Relaxed crystal structures

Ba2Rh2Al (Immm), relaxed in r2SCAN:
{"group": "Immm", "cell": {"a": 4.097, "b": 6.276, "c": 9.975}, "sites": [["Ba", "4i", 0, 0, 0.3107], ["Rh", "4g", 0, 0.2263, 0], ["Al", "2b", 0, 0.5, 0.5]]}

Ba2Pt2Al (Immm), relaxed in r2SCAN:
{"group": "Immm", "cell": {"a": 4.258, "b": 5.97, "c": 10.518}, "sites": [["Ba", "4i", 0, 0, 0.3141], ["Pt", "4g", 0, 0.236, 0], ["Al", "2b", 0, 0.5, 0.5]]}

Ba2Pt2Al (Fdd2), relaxed in r2SCAN:
{"group": "Fdd2", "cell": {"a": 10.641, "b": 15.891, "c": 6.29}, "sites": [["Ba", "16b", 0.3316, 0.0504, 0.968], ["Pt", "16b", 0.0926, 0.129, 0.2083], ["Al", "8a", 0, 0, 0.0117]]}

Sr2Pt2Al (Fdd2), relaxed in r2SCAN:
{"group": "Fdd2", "cell": {"a": 10.242, "b": 15.69, "c": 5.998}, "sites": [["Sr", "16b", 0.332, 0.0494, 0.968], ["Pt", "16b", 0.0906, 0.1281, 0.212], ["Al", "8a", 0, 0, 0.004]]}

Sr2Pt2Al (Immm), relaxed in PBEsol:
{"group": "Immm", "cell": {"a": 4.204, "b": 5.752, "c": 9.582}, "sites": [["Sr", "4i", 0, 0, 0.3052], ["Pt", "4g", 0, 0.2491, 0], ["Al", "2b", 0, 0.5, 0.5]]}

Ba2Pt2Al (C2/c), relaxed in r2SCAN:
{"group": "C2/c", "cell": {"a": 10.405, "b": 6.372, "c": 8.066, "beta": 101.52}, "sites": [["Ba", "8f", 0.1498, 0.125, 0.1457], ["Pt", "8f", 0.1233, 0.3738, 0.505], ["Al", "4e", 0, 0.5933, 0.25]]}

Pt2In2Al (P-3m1), relaxed in r2SCAN:
{"group": "P-3m1", "cell": {"a": 4.372, "c": 5.6}, "sites": [["Pt", "2d", "1/3", "2/3", 0.1467], ["In", "2d", "1/3", "2/3", 0.6453], ["Al", "1a", 0, 0, 0]]}

La2Au2Al (Immm), relaxed in r2SCAN:
{"group": "Immm", "cell": {"a": 4.338, "b": 6.261, "c": 9.291}, "sites": [["La", "4i", 0, 0, 0.2999], ["Au", "4g", 0, 0.2627, 0], ["Al", "2b", 0, 0.5, 0.5]]}

Sr2Pt2Al (Ibam), relaxed in r2SCAN:
{"group": "Ibam", "cell": {"a": 7.122, "b": 11.929, "c": 6.276}, "sites": [["Sr", "8j", 0.1617, 0.354, 0], ["Pt", "8j", 0.2094, 0.0986, 0], ["Al", "4a", 0, 0, 0.25]]}

Ba2Ir2Al (C2/c), relaxed in r2SCAN:
{"group": "C2/c", "cell": {"a": 10.247, "b": 6.486, "c": 7.69, "beta": 101.14}, "sites": [["Ba", "8f", 0.147, 0.1294, 0.1391], ["Ir", "8f", 0.1356, 0.3566, 0.5098], ["Al", "4e", 0, 0.5595, 0.25]]}

Sr2Pt2Al (P21/c), relaxed in r2SCAN:
{"group": "P2_1/c", "cell": {"a": 5.872, "b": 15.604, "c": 5.943, "beta": 118.65}, "sites": [["Sr", "4e", 0.757, 0.9244, 0.5042], ["Sr", "4e", 0.4255, 0.8227, 0.8386], ["Pt", "4e", 0.7385, 0.0022, 0.9969], ["Pt", "4e", 0.9388, 0.7476, 0.8362], ["Al", "4e", 0.0578, 0.878, 0.1373]]}

Sr2Pt2Al (P3121), relaxed in r2SCAN:
{"group": "P3_121", "cell": {"a": 5.941, "c": 11.706}, "sites": [["Sr", "6c", 0.6647, 0.4963, 0.2348], ["Pt", "3a", 0.186, 0, "1/3"], ["Pt", "3a", 0.6794, 0, "1/3"], ["Al", "3b", 0.132, 0, "5/6"]]}
